Relaxed structures from a DFT study of the recoil ejection of H from the surface of a rearranged form of amorphous Si3N4 with NH2 and NH

They can include metastable forms, forms that only their symmetry keeps from distorting, and reference structures, such as a clean host or a free molecule. Many lattices were held, and may come from another functional. Learned potentials proposed many of the starting structures, and made any amorphous part.

A slab (28 H, 46 N and 31 Si atoms), relaxed in r2SCAN with the first 39 atoms held:
105
Lattice="10.7284 0 0 0.5929 10.8538 0 0 0 24.2" pbc="T T F"
H 2.188 4.547 2
H 5.754 2.33 2.18
H 10.494 4.261 2.169
H 3.997 7.335 2.398
H 6.981 8.052 2.417
H 3.483 2.948 2.589
H 6.258 10.457 2.727
H 5.228 4.858 2.786
Si 1.007 4.577 2.898
H 1.956 8.568 3.009
H 10.335 1.802 3.179
N 3.734 6.919 3.282
Si 5.192 1.868 3.478
N 3.711 2.662 3.536
N 8.811 6.255 3.483
H 2.967 10.382 3.474
N 5.474 0.144 3.553
H 8.732 0.884 3.606
H 11.187 8.916 3.608
N 0.959 6.191 3.706
Si 7.428 7.49 3.714
N 8.138 0.096 3.828
Si 4.791 5.75 3.882
Si 2.231 7.385 3.867
N 10.335 8.554 4.019
N 1.193 3.546 4.276
Si 10.277 6.88 4.401
N 3.258 10.443 4.433
Si 10.619 2.415 4.501
N 6.178 6.616 4.522
Si 6.697 0.455 4.708
N 6.376 2.136 4.84
Si 2.889 3.427 4.774
Si 9.291 9.658 4.783
Si 8.696 4.95 4.914
N 7.897 8.588 4.904
N 9.094 3.269 4.985
N 3.942 4.813 5.137
N 2.371 7.853 5.543
Si 2.215 0.778 5.622
N 0.493 1.092 5.571
Si 3.504 9.251 5.629
Si 7.538 2.982 5.803
N 9.788 5.966 5.792
N 3.032 2.253 6.01
N 7.297 4.707 5.953
N 5.033 8.66 6.019
Si 6.706 8.972 6.103
Si 6.467 6.21 6.227
N 7.033 10.669 6.314
N 9.614 10.423 6.39
Si 3.977 5.043 6.846
N 3.309 10.511 6.818
Si 10.539 0.147 6.947
Si 1.996 7.008 7.103
N 8.069 2.096 7.212
N 5.06 6.26 7.247
N 7.084 7.634 7.166
Si 7.767 0.348 7.302
N 2.352 5.285 7.315
Si 9.997 5.686 7.455
N 4.656 3.706 7.611
Si 4.739 7.926 7.623
H 5.309 1.018 7.668
Si 3.589 2.42 7.655
N 0.952 9.577 7.723
N 10.52 4.056 7.784
N 0.41 6.932 7.779
N 3.071 7.946 8.132
Si 9.486 2.667 8.188
N 4.532 1.17 8.319
N 10.523 1.275 8.295
Si 4.19 10.63 8.31
H 5.237 3.879 8.422
Si 1.424 4.214 8.401
N 8.652 5.896 8.523
N 2.185 2.669 8.627
Si 7.937 7.424 8.644
Si 10.754 8.4 8.557
N 5.138 9.246 8.684
N 9.155 8.61 8.78
Si 2.162 9.263 8.918
H 6.098 9.521 8.851
N 7.38 0.048 8.976
H 8.399 5.063 9.06
Si 1.245 1.349 9.322
H 6.824 0.809 9.362
N 2.857 10.763 9.405
N 8.765 3.161 9.679
N 1.252 4.8 10.027
N 1.012 8.589 9.983
Si 8.31 9.519 9.956
H 8.157 2.487 10.132
H 0.783 5.695 10.124
N 7.253 8.12 10.086
H 9.42 3.526 10.366
H 6.306 8.076 10.435
H 2.107 4.817 10.577
H 1.206 7.863 10.658
N 0.769 1.661 10.941
H 0.687 2.643 11.193
N 8.853 10.07 11.457
H 9.558 10.8 11.469
H 1.341 1.183 11.629
H 9.005 9.406 12.205
